Relaxed structures from a DFT study of the aqueous equilibrium [Fe(C4H5O6)(H2O)4]²⁺ ⇌ [Fe(C4H4O6)(H2O)4]⁺ + H⁺; ligand, in any protonation state: L-tartrate

They can include metastable forms and fragments. Learned potentials proposed many of the starting structures.

A dissolved species (4 C, 1 Fe, 15 H and 11 O atoms, charge +2, sextet), relaxed in B3LYP-D4 in a continuum of water:
31
pbc="F F F"
Fe 0.638 1.032 0.589
O 0.017 -1.773 -3.511
C 0.199 -0.878 -2.715
O 1.3 -0.13 -2.693
C -0.86 -0.472 -1.676
O -0.43 0.47 -0.767
C -1.41 -1.741 -0.99
O -0.369 -2.362 -0.27
C -2.629 -1.368 -0.144
O -2.435 -1.46 1.173
O -3.678 -1.025 -0.644
H -1.687 -0.055 -2.281
H -1.79 -2.406 -1.781
O 2.107 1.695 -0.732
O -0.049 3.025 0.664
O 2.023 1.62 2.114
O -0.739 0.645 2.109
O 1.51 -0.845 0.83
H 3.03 1.657 -0.429
H 1.764 -1.104 1.731
H -1.298 -0.137 1.919
H 2.302 0.96 2.77
H -0.457 3.311 1.499
H -0.621 -3.259 -0.003
H 1.781 2.415 2.619
H 1.907 -0.41 -3.406
H 0.867 -1.529 0.501
H -0.37 0.518 3
H -3.27 -1.263 1.642
H 0.602 3.71 0.432
H 2.044 1.158 -1.55

A dissolved species (4 C, 1 Fe, 13 H and 10 O atoms, charge +2, sextet), relaxed in B3LYP-D4 in a continuum of water:
28
pbc="F F F"
Fe -0.09 -1.232 0.644
O 0.117 -0.652 -1.369
C -0.145 0.461 -1.836
O 0.199 0.748 -3.056
C -0.886 1.542 -1.058
O -0.864 2.727 -1.806
C -0.317 1.722 0.389
O -0.38 0.53 1.082
C 1.115 2.281 0.379
O 1.144 3.593 0.237
O 2.118 1.595 0.486
H -1.912 1.161 -0.923
H -0.957 2.48 0.869
O 1.95 -1.045 0.925
O -0.23 -2.093 2.531
O -2.106 -1.686 0.359
O 0.266 -3.143 -0.196
H -0.075 1.676 -3.25
H -1.76 3.087 -1.89
H 2.067 3.913 0.205
H 2.524 -1.589 0.361
H 2.17 -0.091 0.753
H 0.6 -2.372 2.955
H -0.864 -2.821 2.652
H -2.37 -2.621 0.344
H -2.756 -1.218 0.91
H 0.705 -3.17 -1.063
H 0.737 -3.782 0.366

A dissolved species (4 C, 1 Fe, 13 H and 10 O atoms, charge +2, sextet), relaxed in B3LYP-D4 in a continuum of water:
28
pbc="F F F"
Fe 0.134 -0.405 -1.356
O 0.652 -1.818 0.186
C 0.051 -1.576 1.237
O 0.185 -2.27 2.327
C -0.916 -0.399 1.285
O -1.033 0.104 -0.006
C -0.394 0.676 2.264
O 0.936 0.993 1.911
C -1.356 1.868 2.226
O -0.803 2.986 1.782
O -2.513 1.768 2.581
H -1.888 -0.761 1.664
H -0.443 0.266 3.286
O -1.164 -1.77 -2.239
O 1.567 0.951 -0.71
O 1.634 -1.398 -2.435
O -0.322 0.919 -2.866
H 0.828 -3.001 2.214
H 1.355 1.531 2.602
H -1.46 3.71 1.791
H -0.991 -2.062 -3.15
H -2.119 -1.6 -2.172
H 2.496 0.732 -0.89
H 1.477 1.098 0.267
H 2.117 -0.866 -3.092
H 2.308 -1.876 -1.922
H -0.65 0.574 -3.714
H 0.314 1.627 -3.07

A dissolved species (4 C, 1 Fe, 13 H and 10 O atoms, charge +2, sextet), relaxed in B3LYP-D4 in a continuum of water:
28
pbc="F F F"
Fe 0.036 -0.582 -1.271
O -0.242 1.372 -0.53
C -0.671 1.676 0.588
O -0.729 2.927 0.939
C -1.175 0.644 1.597
O -1.485 1.245 2.823
C -0.216 -0.589 1.681
O -0.125 -1.209 0.453
C 1.168 -0.208 2.227
O 1.089 0.232 3.476
O 2.209 -0.283 1.603
H -2.111 0.252 1.166
H -0.668 -1.269 2.425
O 0.319 -2.379 -2.275
O -1.998 -0.736 -1.704
O 2.095 -0.444 -1.096
O 0.173 0.471 -3.094
H -1.092 2.993 1.851
H -0.697 1.273 3.397
H 1.963 0.523 3.803
H 1.217 -2.567 -2.599
H -0.292 -2.6 -2.998
H -2.487 -1.478 -1.31
H -2.27 -0.682 -2.636
H 2.31 -0.377 -0.131
H 2.541 0.288 -1.553
H 0.748 0.089 -3.779
H 0.389 1.419 -3.053

A dissolved species (4 C, 1 Fe, 13 H and 10 O atoms, charge +2, sextet), relaxed in B3LYP-D4 in a continuum of water:
28
pbc="F F F"
Fe -0.469 1.01 0.832
O -0.873 -2.526 0.382
C 0.309 -2.549 0.082
O 0.946 -3.646 -0.282
C 1.223 -1.313 0.08
O 0.76 -0.351 0.954
C 1.388 -0.708 -1.354
O 1.888 -1.629 -2.284
C 0.08 -0.137 -1.887
O -0.659 0.597 -1.223
O -0.239 -0.442 -3.109
H 2.229 -1.652 0.378
H 2.061 0.157 -1.231
O -2.043 -0.266 1.253
O -0.511 1.638 2.814
O -1.893 2.501 0.341
O 0.94 2.497 0.45
H -1.767 -1.169 0.942
H 0.332 -4.407 -0.303
H 2.815 -1.429 -2.488
H 0.452 -1.043 -3.475
H -2.9 -0.059 0.845
H -1.3 1.41 3.336
H -0.317 2.574 2.995
H -2.396 2.38 -0.482
H -2.546 2.724 1.027
H 0.671 3.426 0.55
H 1.818 2.411 0.857

A dissolved species (4 C, 1 Fe, 13 H and 10 O atoms, charge +2, sextet), relaxed in B3LYP-D4 in a continuum of water:
28
pbc="F F F"
Fe 1.136 0.765 -0.77
O 0.662 -0.831 -1.744
C -0.481 -1.441 -1.591
O -0.803 -2.461 -2.176
C -1.422 -0.775 -0.576
O -0.857 0.502 -0.255
C -1.586 -1.66 0.666
O -0.301 -2.01 1.163
C -2.354 -0.911 1.766
O -3.155 -1.689 2.462
O -2.191 0.28 1.988
H -2.409 -0.631 -1.04
H -2.146 -2.559 0.375
O 1.741 -0.316 0.872
O 0.731 1.947 -2.415
O 3.121 0.946 -1.207
O 1.025 2.504 0.347
H 1.083 2.854 -2.432
H 1.963 0.202 1.665
H 0.39 2.539 1.084
H 3.447 1.69 -1.744
H -0.359 -2.764 1.772
H 3.793 0.75 -0.532
H 1.865 2.859 0.687
H 1.041 -0.974 1.133
H -1.227 0.803 0.617
H -3.587 -1.186 3.182
H 0.881 1.567 -3.298

A dissolved species (4 C, 1 Fe, 15 H and 11 O atoms, charge +2, sextet), relaxed in B3LYP-D4 in a continuum of water:
31
pbc="F F F"
Fe 0.391 1.142 -1.351
O 1.496 -0.181 -0.601
C 1.745 -0.819 0.508
O 2.744 -0.624 1.184
C 0.713 -1.86 0.967
O -0.179 -2.18 -0.086
C -0.043 -1.339 2.209
O -1.012 -0.355 1.891
C -0.66 -2.486 3.026
O -1.842 -2.238 3.574
O -0.092 -3.543 3.206
H 1.288 -2.747 1.271
H 0.685 -0.865 2.886
O 0.896 0.685 -3.315
O -0.879 2.621 -2.133
O -0.196 1.796 0.505
O -1.154 -0.199 -1.552
O 1.9 2.566 -1.45
H -1.165 2.488 -3.054
H -2.05 0.107 -1.332
H -0.828 2.531 0.572
H 2.593 2.517 -0.769
H 1.315 1.382 -3.85
H -0.587 -3.048 0.067
H -1.612 -0.7 1.204
H -0.959 -1.012 -1.01
H 0.201 0.286 -3.867
H -0.51 1.071 1.114
H 1.634 3.499 -1.516
H -1.68 2.847 -1.629
H -2.15 -1.341 3.331

A dissolved species (4 C, 1 Fe, 15 H and 11 O atoms, charge +2, sextet), relaxed in B3LYP-D4 in a continuum of water:
31
pbc="F F F"
Fe 0.317 1.255 -1.271
O 1.515 0.003 -0.544
C 1.798 -0.696 0.519
O 2.763 -0.469 1.232
C 0.851 -1.852 0.874
O 0.02 -2.179 -0.225
C 0.017 -1.48 2.118
O -1.026 -0.568 1.822
C -0.518 -2.724 2.844
O -1.736 -2.616 3.359
O 0.138 -3.734 2.986
H 1.494 -2.703 1.14
H 0.678 -0.986 2.848
O 1.165 1.027 -3.151
O -1.074 2.535 -2.165
O -0.415 1.747 0.591
O -1.087 -0.207 -1.611
O 1.538 2.942 -1.085
H -2.015 2.288 -2.161
H -0.82 -1.03 -1.115
H -0.647 0.958 1.155
H 1.717 3.451 -1.895
H 0.598 1.199 -3.923
H -0.289 -3.096 -0.155
H -1.563 -0.92 1.089
H -2.011 -0.01 -1.384
H 1.629 0.189 -3.324
H -1.18 2.347 0.604
H 1.289 3.588 -0.401
H -1.032 3.477 -1.927
H -2.116 -1.737 3.154

A dissolved species (4 C, 1 Fe, 15 H and 11 O atoms, charge +2, sextet), relaxed in B3LYP-D4 in a continuum of water:
31
pbc="F F F"
Fe 0.482 -0.71 -1.009
O 0.414 3.251 -0.59
C 0.248 3.018 0.703
O -0.03 3.905 1.483
C 0.459 1.557 1.141
O 0.681 0.756 0.038
C -0.716 1.089 2.018
O -1.933 0.975 1.302
C -0.423 -0.268 2.665
O -1.476 -1.03 2.897
O 0.698 -0.633 2.966
H 1.357 1.574 1.787
H -0.821 1.803 2.852
O 1.273 -1.998 0.425
O 0.146 -2.456 -2.182
O -1.515 -0.999 -0.499
O 2.399 -0.684 -1.888
O -0.077 0.382 -2.717
H 0.628 2.404 -1.039
H -2.426 1.811 1.306
H -2.282 -0.606 2.536
H 1.25 -1.681 1.35
H 0.97 -2.922 0.431
H -0.51 -3.096 -1.857
H 0.939 -2.973 -2.406
H -2.138 -1.173 -1.224
H -1.875 -0.246 0.032
H 2.438 -0.605 -2.857
H 2.986 -1.424 -1.652
H -0.696 1.116 -2.558
H -0.45 -0.134 -3.452

A dissolved species (4 C, 1 Fe, 13 H and 10 O atoms, charge +2, sextet), relaxed in B3LYP-D4 in a continuum of water:
28
pbc="F F F"
Fe 0.094 1.076 -1.049
O 1.354 1.361 0.373
C 1.768 0.412 1.167
O 2.548 0.577 2.089
C 1.167 -0.973 0.875
O 0.426 -0.889 -0.351
C 0.238 -1.402 2.019
O -0.783 -0.441 2.248
C -0.394 -2.765 1.703
O -1.712 -2.818 1.795
O 0.27 -3.733 1.398
H 1.982 -1.702 0.771
H 0.853 -1.537 2.922
O -1.092 0.148 -2.466
O -0.31 2.981 -1.64
O 1.596 0.99 -2.453
O -1.481 1.24 0.257
H 0.708 -1.563 -0.994
H -0.712 -0.073 3.143
H -2.051 -1.93 2.045
H -1.604 -0.633 -2.19
H -1.699 0.718 -2.971
H -0.067 3.284 -2.532
H -1.164 3.387 -1.41
H 2.405 1.509 -2.298
H 1.375 1.077 -3.396
H -1.352 0.654 1.051
H -2.363 1.048 -0.104

A dissolved species (4 C, 1 Fe, 15 H and 11 O atoms, charge +2, sextet), relaxed in B3LYP-D4 in a continuum of water:
31
pbc="F F F"
Fe 0.508 -0.714 -0.981
O 0.326 3.243 -0.555
C 0.154 2.999 0.735
O -0.17 3.872 1.513
C 0.424 1.548 1.173
O 0.669 0.753 0.071
C -0.724 1.037 2.062
O -1.944 0.883 1.36
C -0.375 -0.311 2.7
O -1.397 -1.113 2.938
O 0.762 -0.636 2.989
H 1.326 1.602 1.811
H -0.844 1.744 2.9
O 1.326 -1.999 0.441
O 0.246 -2.499 -2.118
O -1.479 -1.059 -0.465
O 2.441 -0.646 -1.828
O -0.068 0.37 -2.686
H 0.58 2.408 -1.005
H -2.476 1.693 1.391
H -2.222 -0.717 2.586
H 1.311 -1.688 1.368
H 1.031 -2.925 0.443
H -0.644 -2.716 -2.442
H 0.846 -2.617 -2.874
H -2.105 -1.251 -1.183
H -1.858 -0.323 0.075
H 2.495 -0.442 -2.778
H 2.992 -1.436 -1.689
H -0.703 1.09 -2.527
H -0.426 -0.15 -3.426

A dissolved species (4 C, 1 Fe, 15 H and 11 O atoms, charge +2, sextet), relaxed in B3LYP-D4 in a continuum of water:
31
pbc="F F F"
Fe -0.981 -0.945 -1.013
O 3.264 1.197 2.293
C 2.12 0.592 2.033
O 2.053 -0.554 1.614
C 0.903 1.483 2.287
O -0.214 0.728 2.671
C 0.607 2.404 1.049
O 1.588 3.386 0.874
C 0.423 1.553 -0.204
O -0.581 0.731 -0.151
O 1.222 1.623 -1.138
H 1.149 2.162 3.114
H -0.351 2.894 1.28
O 0.606 -0.677 -2.306
O 0.124 -1.907 0.391
O -1.271 -2.717 -2.052
O -2.281 -0.029 -2.345
O -2.646 -1.364 0.137
H 4.018 0.614 2.07
H -0.597 0.287 1.892
H 2.249 3.068 0.234
H 0.398 -0.703 -3.256
H 0.99 0.222 -2.108
H 0.814 -1.379 0.889
H 0.508 -2.771 0.166
H -0.496 -3.173 -2.424
H -1.826 -3.398 -1.633
H -2.951 -0.582 -2.784
H -2.735 0.777 -2.042
H -3.515 -1.415 -0.298
H -2.593 -2.108 0.762

A dissolved species with 12 outer waters (4 C, 1 Fe, 37 H and 22 O atoms, charge +2, sextet), relaxed in B3LYP-D4 in a continuum of water:
64
pbc="F F F"
Fe -0.227 -0.803 -0.199
O 0.02 -1.777 1.661
C -0.311 -1.076 2.633
O -0.051 -1.395 3.852
C -1.051 0.228 2.349
O -1.195 0.342 0.969
C -0.292 1.444 2.932
O 1.037 1.426 2.475
C -1.086 2.679 2.501
O -0.542 3.383 1.527
O -2.167 2.937 3.006
H -2.033 0.174 2.853
H -0.339 1.39 4.032
O -1.814 -1.974 -0.753
O 1.616 0.114 0.227
O 1.032 -2.253 -0.988
O -0.551 0.41 -1.798
H 0.573 -2.242 3.872
H 1.565 2.141 2.92
H -1.243 3.996 1.114
H -1.816 -2.257 -1.708
H -2.7 -1.539 -0.578
H 2.086 0.598 -0.498
H 1.517 0.733 0.994
H 0.652 -3.095 -1.38
H 1.661 -1.881 -1.664
H -0.319 0.068 -2.706
H -0.209 1.338 -1.694
O 2.722 1.49 -1.822
H 3.55 1.966 -1.655
H 1.998 2.153 -1.748
O -1.627 -2.714 -3.332
H -2.395 -2.822 -3.911
H -1.048 -2.029 -3.746
O 2.385 3.377 3.718
H 3.291 3.145 3.977
H 2.481 4.169 3.165
O -3.017 1.848 -0.387
H -2.324 1.401 0.162
H -2.673 1.774 -1.291
O 1.495 -3.392 3.768
H 1.885 -3.403 2.854
H 2.248 -3.317 4.376
O 2.521 -1.056 -2.889
H 3.357 -1.408 -3.23
H 2.704 -0.136 -2.587
O 0.116 -0.752 -4.095
H 0.121 -0.281 -4.942
H 1.06 -0.923 -3.857
O 0.405 2.849 -1.242
H 0.233 2.94 -0.284
H 0.003 3.629 -1.654
O -2.492 4.512 0.247
H -2.781 3.616 -0.057
H -2.23 4.986 -0.557
O 0.102 -4.454 -2.131
H -0.355 -5.048 -1.515
H -0.612 -4.017 -2.651
O 2.494 -3.501 1.209
H 2.01 -3.003 0.517
H 3.421 -3.235 1.109
O -4.124 -0.751 -0.242
H -3.913 0.206 -0.333
H -4.823 -0.923 -0.892

A dissolved species with 12 outer waters (4 C, 1 Fe, 37 H and 22 O atoms, charge +2, sextet), relaxed in B3LYP-D4 in a continuum of water:
64
pbc="F F F"
Fe 0.501 1.141 -0.681
O 1.667 1.84 0.781
C 2.388 1.045 1.492
O 3.137 1.405 2.403
C 2.234 -0.447 1.166
O 1.502 -0.568 -0.044
C 1.483 -1.155 2.314
O 0.296 -0.483 2.677
C 1.118 -2.577 1.872
O -0.167 -2.878 1.98
O 1.928 -3.373 1.437
H 3.229 -0.898 1.051
H 2.164 -1.241 3.176
O -0.35 -0.139 -1.988
O -0.53 2.815 -1.228
O 1.9 1.638 -2.069
O -0.956 0.862 0.727
H 1.988 -1.138 -0.739
H 0.394 -0.009 3.562
H -0.622 -2.093 2.366
H -0.609 -1.027 -1.599
H -1.124 0.17 -2.54
H -0.223 3.237 -2.048
H -1.536 2.738 -1.288
H 2.801 1.852 -1.69
H 2.047 0.952 -2.791
H -0.626 0.338 1.501
H -1.878 0.55 0.485
O -5.074 -0.061 2.276
H -5.388 0.785 2.634
H -4.626 -0.49 3.023
O -3.436 0.258 0.11
H -3.604 -0.481 -0.519
H -4.036 0.134 0.886
O 1.973 3.021 4.322
H 1.44 3.729 3.928
H 2.446 2.606 3.566
O 2.629 -2.047 -1.804
H 3.548 -2.279 -1.598
H 2.1 -2.889 -1.703
O -2.538 0.539 -3.336
H -2.858 1.338 -2.855
H -2.507 0.771 -4.277
O 2.391 -0.236 -3.86
H 2.458 -0.997 -3.236
H 1.632 -0.437 -4.428
O 1.047 -4.145 -1.287
H 0.189 -3.665 -1.276
H 1.291 -4.209 -0.345
O -3.582 -1.603 -1.926
H -3.331 -0.932 -2.602
H -4.373 -2.052 -2.261
O -3.108 2.429 -1.444
H -3.372 1.725 -0.795
H -3.751 3.149 -1.366
O 4.303 2.109 -1.027
H 4.922 2.583 -1.604
H 4.242 2.654 -0.226
O 0.562 0.764 4.952
H 1.007 1.634 4.777
H -0.293 0.983 5.351
O -1.166 -2.458 -1.001
H -1.191 -2.433 -0.03
H -2.1 -2.353 -1.301
